Relaxed surfaces of KSr3Ba12Ir8Ta8O48 (F-43m)

Miller indices refer to the conventional cell with roughly a = 16.1 Å. A slab's termination, or an adsorbate's site, needn't be the most stable one. Unless it was free, the lattice is the bulk crystal's, which may come from another functional.

A (100) slab (24 Ba, 16 Ir, 2 K, 96 O, 6 Sr and 16 Ta atoms), relaxed in PBEsol with the first 80 atoms held:
160
Lattice="11.3484 0 0 0 11.3484 0 0 0 29.8901" pbc="T T F"
Ba 0 0 11.915
O 2.872 0 11.919
Sr 5.674 0 11.94
O 8.477 0 11.919
Ba 2.849 2.825 11.94
Ba 8.499 2.825 11.94
Sr 0 5.674 11.94
O 2.813 5.674 11.915
O 8.535 5.674 11.915
Ba 2.849 8.523 11.94
Ba 8.499 8.523 11.94
O 5.674 2.802 11.96
O 0 2.861 11.965
Ba 5.674 5.674 11.965
O 0 8.487 11.965
O 5.674 8.546 11.96
Ir 2.837 0 13.946
Ir 8.511 0 13.946
O 4.287 1.416 13.922
O 7.061 1.416 13.922
Ta 0 2.835 13.947
O 1.389 4.25 13.929
O 4.26 4.221 13.924
O 7.089 4.221 13.924
O 9.96 4.25 13.929
Ir 2.837 5.674 13.946
Ir 8.511 5.674 13.946
O 1.389 7.098 13.929
O 4.26 7.128 13.924
O 7.089 7.128 13.924
O 9.96 7.098 13.929
Ta 0 8.513 13.947
O 4.287 9.933 13.922
O 7.061 9.933 13.922
O 1.387 1.423 13.966
O 9.962 1.423 13.966
Ta 5.674 2.851 13.956
Ta 5.674 8.498 13.956
O 1.387 9.926 13.966
O 9.962 9.926 13.966
Ba 5.674 0 15.935
O 0 2.81 15.927
O 5.674 2.806 15.925
O 0 8.539 15.927
O 5.674 8.542 15.925
Sr 0 0 15.952
O 2.81 0 15.978
O 8.539 0 15.978
Ba 2.855 2.855 15.952
Ba 8.494 2.855 15.952
Ba 0 5.674 15.969
O 2.806 5.674 15.98
K 5.674 5.674 15.952
O 8.542 5.674 15.98
Ba 2.855 8.494 15.952
Ba 8.494 8.494 15.952
O 1.423 1.387 17.939
O 9.926 1.387 17.939
Ta 2.851 5.674 17.949
Ta 8.498 5.674 17.949
O 1.423 9.962 17.939
O 9.926 9.962 17.939
Ta 2.835 0 17.957
Ta 8.513 0 17.957
O 4.25 1.389 17.975
O 7.098 1.389 17.975
Ir 0 2.837 17.958
Ir 5.674 2.837 17.958
O 1.416 4.287 17.983
O 4.221 4.26 17.98
O 7.128 4.26 17.98
O 9.933 4.287 17.983
O 1.416 7.061 17.983
O 4.221 7.089 17.98
O 7.128 7.089 17.98
O 9.933 7.061 17.983
Ir 0 8.511 17.958
Ir 5.674 8.511 17.958
O 4.25 9.96 17.975
O 7.098 9.96 17.975
K 0 0 7.926
O 2.939 0 7.932
O 8.409 0 7.932
O 5.674 2.929 7.853
O 0 2.959 7.856
O 2.854 5.674 7.933
O 8.494 5.674 7.933
O 0 8.39 7.856
O 5.674 8.419 7.853
Ba 5.674 0 8.017
Ba 2.817 2.827 7.98
Ba 8.532 2.827 7.98
Ba 0 5.674 7.964
Ba 2.817 8.522 7.98
Ba 8.532 8.522 7.98
Sr 5.674 5.674 8.202
Ta 2.822 0 9.868
Ta 8.526 0 9.868
O 1.461 1.423 9.888
O 4.261 1.393 9.918
O 7.087 1.393 9.918
O 9.887 1.423 9.888
Ir 0 2.845 9.879
Ir 5.674 2.846 9.886
O 1.418 4.286 9.913
O 4.242 4.286 9.89
O 7.107 4.286 9.89
O 9.93 4.286 9.913
Ta 2.824 5.674 9.891
Ta 8.525 5.674 9.891
O 1.418 7.063 9.913
O 4.242 7.062 9.89
O 7.107 7.062 9.89
O 9.93 7.063 9.913
Ir 0 8.504 9.879
Ir 5.674 8.503 9.886
O 1.461 9.925 9.888
O 9.887 9.925 9.888
O 4.261 9.955 9.918
O 7.087 9.955 9.918
O 2.873 0 19.97
O 8.475 0 19.97
Ba 2.833 2.844 20.035
O 5.674 2.806 19.976
Ba 8.515 2.844 20.035
O 0 2.873 19.977
O 2.772 5.674 19.98
Ba 5.674 5.674 20.024
O 8.576 5.674 19.98
O 0 8.475 19.977
Ba 2.833 8.504 20.035
O 5.674 8.543 19.976
Ba 8.515 8.504 20.035
Ba 0 0 20.056
Sr 5.674 0 20.112
Sr 0 5.674 20.071
Ta 5.674 2.821 21.849
Ta 5.674 8.528 21.849
Ir 2.827 0 21.934
Ir 8.522 0 21.934
O 4.294 1.421 21.943
O 7.055 1.421 21.943
Ta 0 2.862 21.853
Ir 2.846 5.674 21.938
Ir 8.502 5.674 21.938
Ta 0 8.486 21.853
O 4.294 9.927 21.943
O 7.055 9.927 21.943
O 1.385 1.461 21.971
O 9.963 1.461 21.971
O 4.288 4.216 21.969
O 7.06 4.216 21.969
O 1.382 4.254 21.952
O 9.967 4.254 21.952
O 1.382 7.094 21.952
O 4.288 7.132 21.969
O 7.06 7.132 21.969
O 9.967 7.094 21.952
O 1.385 9.887 21.971
O 9.963 9.887 21.971

A (100) slab (24 Ba, 16 Ir, 2 K, 96 O, 6 Sr and 16 Ta atoms), relaxed in PBEsol with the first 80 atoms held:
160
Lattice="11.3484 0 0 0 11.3484 0 0 0 29.8925" pbc="T T F"
K 0 0 11.937
Ba 2.82 2.82 11.937
Ba 8.529 2.82 11.937
O 0 2.868 11.91
O 5.674 2.865 11.912
Ba 0 5.674 11.92
Sr 5.674 5.674 11.937
O 0 8.48 11.91
Ba 2.82 8.529 11.937
O 5.674 8.484 11.912
Ba 8.529 8.529 11.937
O 2.868 0 11.965
Ba 5.674 0 11.955
O 8.48 0 11.965
O 2.865 5.674 11.963
O 8.484 5.674 11.963
Ta 2.823 0 13.934
Ta 8.525 0 13.934
Ir 0 2.837 13.944
Ir 5.674 2.837 13.943
O 4.251 4.287 13.924
O 7.097 4.287 13.924
Ta 2.839 5.674 13.942
Ta 8.509 5.674 13.942
O 4.251 7.061 13.924
O 7.097 7.061 13.924
Ir 0 8.511 13.944
Ir 5.674 8.511 13.943
O 1.454 1.414 13.965
O 4.258 1.387 13.968
O 7.09 1.387 13.968
O 9.895 1.414 13.965
O 1.424 4.285 13.96
O 9.924 4.285 13.96
O 1.424 7.063 13.96
O 9.924 7.063 13.96
O 1.454 9.934 13.965
O 9.895 9.934 13.965
O 4.258 9.962 13.968
O 7.09 9.962 13.968
Ba 0 0 15.925
O 2.872 0 15.929
Sr 5.674 0 15.95
O 8.477 0 15.929
Ba 2.849 2.825 15.95
Ba 8.499 2.825 15.95
Sr 0 5.674 15.95
O 2.813 5.674 15.925
O 8.535 5.674 15.925
Ba 2.849 8.523 15.95
Ba 8.499 8.523 15.95
O 5.674 2.802 15.97
O 0 2.861 15.975
Ba 5.674 5.674 15.974
O 0 8.487 15.975
O 5.674 8.546 15.97
O 4.287 1.416 17.931
O 7.061 1.416 17.931
O 1.389 4.25 17.939
O 4.26 4.221 17.934
O 7.089 4.221 17.934
O 9.96 4.25 17.939
O 1.389 7.098 17.939
O 4.26 7.128 17.934
O 7.089 7.128 17.934
O 9.96 7.098 17.939
O 4.287 9.933 17.931
O 7.061 9.933 17.931
Ir 2.837 0 17.956
Ir 8.511 0 17.956
O 1.387 1.423 17.975
O 9.962 1.423 17.975
Ta 0 2.835 17.957
Ta 5.674 2.851 17.965
Ir 2.837 5.674 17.956
Ir 8.511 5.674 17.956
Ta 0 8.513 17.957
Ta 5.674 8.498 17.965
O 1.387 9.926 17.975
O 9.962 9.926 17.975
O 2.908 0 7.834
O 8.44 0 7.834
O 2.781 5.674 7.835
O 8.567 5.674 7.835
O 5.674 2.825 7.924
O 0 2.878 7.918
O 0 8.47 7.918
O 5.674 8.524 7.924
Ba 0 0 8.02
Ba 2.824 2.847 7.966
Ba 8.525 2.847 7.966
Ba 5.674 5.674 7.993
Ba 2.824 8.501 7.966
Ba 8.525 8.501 7.966
Sr 5.674 0 8.199
Sr 0 5.674 8.2
O 1.418 1.45 9.846
O 9.93 1.45 9.846
O 1.418 9.898 9.846
O 9.93 9.898 9.846
Ir 2.844 0 9.874
Ir 8.504 0 9.874
O 4.283 1.433 9.883
O 7.065 1.433 9.883
Ta 0 2.816 9.895
Ta 5.674 2.849 9.888
O 1.389 4.251 9.877
O 4.286 4.257 9.89
O 7.062 4.257 9.89
O 9.959 4.251 9.877
Ir 2.835 5.674 9.877
Ir 8.514 5.674 9.877
O 1.389 7.097 9.877
O 4.286 7.092 9.89
O 7.062 7.092 9.89
O 9.959 7.097 9.877
Ta 0 8.532 9.895
Ta 5.674 8.5 9.888
O 4.283 9.915 9.883
O 7.065 9.915 9.883
O 2.796 0 19.972
Ba 5.674 0 20.022
O 8.552 0 19.972
O 0 2.784 19.973
O 5.674 2.79 19.967
Ba 2.849 2.853 20.041
Ba 8.499 2.853 20.041
O 2.833 5.674 19.981
K 5.674 5.674 20.015
O 8.516 5.674 19.981
Ba 2.849 8.496 20.041
Ba 8.499 8.496 20.041
O 0 8.565 19.973
O 5.674 8.558 19.967
Sr 0 0 20.111
Ba 0 5.674 20.081
Ta 2.822 0 21.842
Ta 8.527 0 21.842
O 1.421 1.383 21.939
O 9.927 1.383 21.939
Ir 5.674 2.846 21.931
Ir 0 2.855 21.93
Ta 2.891 5.674 21.852
Ta 8.458 5.674 21.852
Ir 0 8.493 21.93
Ir 5.674 8.503 21.931
O 1.421 9.965 21.939
O 9.927 9.965 21.939
O 4.214 1.391 21.957
O 7.135 1.391 21.957
O 1.452 4.289 21.974
O 4.23 4.268 22
O 7.118 4.268 22
O 9.896 4.289 21.974
O 1.452 7.06 21.974
O 4.23 7.08 22
O 7.118 7.08 22
O 9.896 7.06 21.974
O 4.214 9.957 21.957
O 7.135 9.957 21.957

A (111) slab (24 Ba, 16 Ir, 2 K, 96 O, 6 Sr and 16 Ta atoms), relaxed in PBEsol with the first 84 atoms held:
160
Lattice="11.3484 0 0 -5.6742 9.828 0 0 0 34.3318" pbc="T T F"
Ir 0 0 12.533
Ir 5.674 0 12.533
Ir -2.837 4.914 12.533
Ir 2.837 4.914 12.533
O 1.424 0.822 13.725
O 9.924 0.822 13.725
O 4.251 0.853 13.706
O 7.097 0.853 13.706
Ba 0 3.29 13.681
O 2.865 3.255 13.706
Sr 5.674 3.276 13.691
O 8.484 3.255 13.706
O 4.287 5.72 13.706
O 7.061 5.72 13.706
O -1.387 5.751 13.675
O 1.387 5.751 13.675
Ba -2.825 8.183 13.681
O 0 8.153 13.675
Ba 2.825 8.183 13.681
O 5.674 8.183 13.725
Ta 2.839 1.639 14.849
Ta 8.509 1.639 14.849
Ta 5.674 6.55 14.849
Ta 0 6.552 14.866
Sr 0 0 16.008
O 2.813 0.02 15.993
O 8.535 0.02 15.993
O 1.424 2.426 15.993
O 9.924 2.426 15.993
O 4.251 2.455 15.97
O 7.097 2.455 15.97
Ba -2.82 4.924 16.022
O 0 4.919 15.967
Ba 2.82 4.924 16.022
O 5.674 4.919 15.97
O -1.414 7.369 15.967
O 1.414 7.369 15.967
O 4.285 7.382 15.993
O 7.063 7.382 15.993
Ba 0 9.808 16.022
Ir 0 3.276 17.166
Ir 5.674 3.276 17.166
Ir -2.837 8.19 17.166
Ir 2.837 8.19 17.166
O 0 1.604 18.319
Ba 2.849 1.645 18.334
Ba 8.499 1.645 18.334
O -1.454 4.08 18.34
O 1.454 4.08 18.34
O -2.868 6.529 18.34
O 2.868 6.529 18.34
Ba 5.674 6.538 18.334
K 0 6.552 18.324
O -4.285 9.026 18.319
O -1.414 9.047 18.34
O 1.414 9.047 18.34
O 4.285 9.026 18.319
O 5.674 1.641 18.364
O 4.258 4.093 18.364
O 7.09 4.093 18.364
Ta 0 0 19.485
Ta -2.823 4.922 19.477
Ta 2.823 4.922 19.477
Ta 0 9.812 19.477
O 1.387 0.801 20.649
O 4.287 0.841 20.629
O 7.061 0.841 20.629
O 9.962 0.801 20.649
Ba 0 3.296 20.627
O 2.872 3.293 20.629
Sr 5.674 3.276 20.641
O 8.477 3.293 20.629
O -1.454 5.713 20.65
O 1.454 5.713 20.65
O 4.258 5.695 20.629
O 7.09 5.695 20.629
Ba -2.82 8.18 20.627
O 0 8.23 20.65
Ba 2.82 8.18 20.627
O 5.674 8.227 20.649
Ir 2.837 1.638 21.799
Ir 8.511 1.638 21.799
Ir 0 6.552 21.799
Ir 5.674 6.552 21.799
K 0 0.331 8.464
Ir 5.674 6.674 8.638
Ba 5.674 0.293 8.74
O 0 4.731 8.7
Ir 0 6.558 8.702
O -1.586 7.45 8.695
O 1.586 7.45 8.695
O -4.09 7.573 8.677
O 4.09 7.573 8.677
O 5.674 4.836 8.804
Ba 2.831 4.639 8.974
Ba 8.518 4.639 8.974
O 4.309 2.537 9.146
O 7.04 2.537 9.146
O -1.415 2.534 9.16
O 1.415 2.534 9.16
O -2.613 9.818 9.216
O 2.613 9.818 9.216
Ta 0 3.159 10.181
Ta 5.674 3.219 10.228
Ta -2.822 8.289 10.197
Ta 2.822 8.289 10.197
O -2.834 6.506 11.25
O 2.834 6.506 11.25
Ba 2.817 1.645 11.252
Ba 8.531 1.645 11.252
O 0 1.676 11.437
O 5.674 1.665 11.412
O 4.276 4.133 11.397
O 7.073 4.133 11.397
O -1.385 4.191 11.351
O 1.385 4.191 11.351
O -1.372 8.846 11.401
O 1.372 8.846 11.401
O -4.238 8.966 11.351
O 4.238 8.966 11.351
Sr 0 6.5 11.626
Ba 5.674 6.549 11.559
Ba -2.845 4.937 22.765
Ba 2.845 4.937 22.765
Ba 5.674 0.031 23.013
O -1.433 2.511 22.994
O 1.433 2.511 22.994
O 4.253 2.52 22.976
O 7.095 2.52 22.976
O -1.425 7.344 22.99
O 1.425 7.344 22.99
O 4.27 7.338 23.018
O 7.078 7.338 23.018
O -2.902 9.826 22.961
O 2.902 9.826 22.961
O 5.674 4.94 23.057
O 0 4.955 23.142
Sr 5.674 9.775 23.141
Ta 0 3.149 24.141
Ta 5.674 3.206 24.122
Ta -2.844 8.269 24.126
Ta 2.844 8.269 24.126
O 0 1.567 25.097
Sr 0 7.01 25.126
O 5.674 1.699 25.189
O -4.218 8.953 25.213
O -1.447 8.995 25.157
O 1.447 8.995 25.157
O 4.218 8.953 25.213
Ba 5.674 6.857 25.395
Ba 2.845 1.379 25.513
Ba 8.504 1.379 25.513
O 4.38 4.009 25.59
O 6.968 4.009 25.59
O -2.708 6.716 25.616
O 2.708 6.716 25.616
O -1.276 3.836 25.697
O 1.276 3.836 25.697
Ir -2.775 4.88 25.715
Ir 2.775 4.88 25.715

A (110) slab (24 Ba, 16 Ir, 2 K, 96 O, 6 Sr and 16 Ta atoms), relaxed in PBEsol with the first 64 atoms held:
160
Lattice="11.3484 0 0 0 16.049 0 0 0 27.1471" pbc="T T F"
Ba 2.82 0 12.134
Ba 8.529 0 12.134
Ta 0 1.996 12.138
O 5.674 3.987 12.127
O 0 8.05 12.124
O 5.674 8.052 12.121
Ta 0 10.029 12.15
Ba 2.849 12.037 12.139
O 5.674 12.016 12.117
Ba 8.499 12.037 12.139
O 0 0.028 12.182
O 5.674 0.026 12.179
Ta 5.674 2.005 12.153
O 0 3.992 12.186
Ba 2.825 4.012 12.164
Ba 8.523 4.012 12.164
Ir 0 6.018 12.152
Ir 5.674 6.018 12.151
Ba 2.855 8.025 12.169
Ba 8.494 8.025 12.169
Ta 5.674 10.021 12.165
O 0 12.012 12.176
Ir 0 14.043 12.152
Ir 5.674 14.043 12.151
O 4.26 10.052 13.535
O 7.089 10.052 13.535
O 1.387 2.031 13.573
O 4.287 1.987 13.566
O 7.061 1.987 13.566
O 9.962 2.031 13.573
O 1.416 5.994 13.602
O 4.221 5.997 13.574
O 7.128 5.997 13.574
O 9.933 5.994 13.602
O 1.389 10.048 13.564
O 9.96 10.048 13.564
O 1.424 14.026 13.6
O 9.924 14.026 13.6
O 4.251 14.062 13.602
O 7.097 14.062 13.602
Ba 0 0.017 14.989
Sr 5.674 0 14.989
Ir 2.837 2.006 14.989
Ir 8.511 2.006 14.989
Sr 0 4.012 14.989
O 2.802 4.033 14.989
Ba 5.674 4.037 14.989
O 8.546 4.033 14.989
Ta 2.851 6.028 14.989
Ta 8.498 6.028 14.989
Ba 0 8.007 14.989
O 2.806 7.997 14.989
K 5.674 8.025 14.989
O 8.542 7.997 14.989
Ir 2.837 10.031 14.989
Ir 8.511 10.031 14.989
Sr 0 12.037 14.989
Ba 5.674 12.012 14.989
O 2.813 12.062 14.989
O 8.535 12.062 14.989
Ta 2.839 14.044 14.989
Ta 8.509 14.044 14.989
O 2.865 16.024 14.989
O 8.484 16.024 14.989
O 1.456 13.997 7.994
O 9.892 13.997 7.994
O 4.282 5.941 8.076
O 7.067 5.941 8.076
O 1.393 6.097 8.074
O 9.955 6.097 8.074
O 4.291 13.977 8.107
O 7.057 13.977 8.107
K 0 15.982 8.763
Ba 0 4.16 8.999
Ba 5.674 7.884 9.002
Ba 0 12.249 9.042
Ba 5.674 15.902 8.957
Ta 2.837 6.018 9.208
Ta 8.511 6.018 9.208
Ta 2.807 14.064 9.199
Ta 8.542 14.064 9.199
Sr 5.674 4.326 9.324
Sr 0 7.718 9.309
Sr 5.674 12.364 9.316
O 2.914 0.013 9.505
O 8.435 0.013 9.505
O 2.794 4.012 9.533
O 8.555 4.012 9.533
O 2.874 8.029 9.53
O 8.474 8.029 9.53
O 2.844 12.024 9.545
O 8.504 12.024 9.545
Ir 2.834 2 9.687
Ir 8.514 2 9.687
Ir 2.84 10.037 9.688
Ir 8.508 10.037 9.688
O 4.551 10.094 10.449
O 6.797 10.094 10.449
O 1.145 1.999 10.489
O 10.203 1.999 10.489
O 4.549 2.077 10.452
O 6.8 2.077 10.452
O 1.131 9.954 10.457
O 10.217 9.954 10.457
O 1.394 6.041 10.775
O 4.276 6.002 10.777
O 7.073 6.002 10.777
O 9.954 6.041 10.775
O 1.428 14.017 10.803
O 4.281 14.035 10.795
O 7.068 14.035 10.795
O 9.92 14.017 10.803
O 1.43 2.016 16.343
O 4.251 1.999 16.334
O 7.097 1.999 16.334
O 9.919 2.016 16.343
O 1.422 10.043 16.331
O 9.927 10.043 16.331
O 4.201 10.064 16.388
O 7.147 10.064 16.388
O 1.717 6.029 16.677
O 3.974 5.997 16.662
O 7.374 5.997 16.662
O 9.631 6.029 16.677
O 3.961 14.034 16.663
O 7.388 14.034 16.663
O 1.71 14.069 16.661
O 9.639 14.069 16.661
Ir 0 6.018 17.412
Ir 5.674 6.049 17.44
Ir 0 14.042 17.412
Ir 5.674 14.05 17.406
O 5.674 0.003 17.487
O 0 4.019 17.492
O 0 12.044 17.486
O 0 0.011 17.621
O 5.674 4.018 17.604
O 0 8.03 17.612
O 5.674 8.023 17.635
O 5.674 12.049 17.615
Ta 0 2.017 17.901
Ta 5.674 2.011 17.891
Ta 0 10.039 17.89
Ta 5.674 10.021 17.913
Ba 2.846 8.208 18.04
Ba 8.503 8.208 18.04
Ba 2.829 0.171 18.053
Ba 8.519 0.171 18.053
Ba 2.846 3.858 18.052
Ba 8.502 3.858 18.052
Ba 2.852 11.879 18.066
Ba 8.496 11.879 18.066
O 1.414 2.045 19.079
O 4.262 1.981 19.071
O 7.086 1.981 19.071
O 9.935 2.045 19.079
O 4.263 10.036 19.098
O 7.086 10.036 19.098
O 1.412 10.064 19.07
O 9.936 10.064 19.07
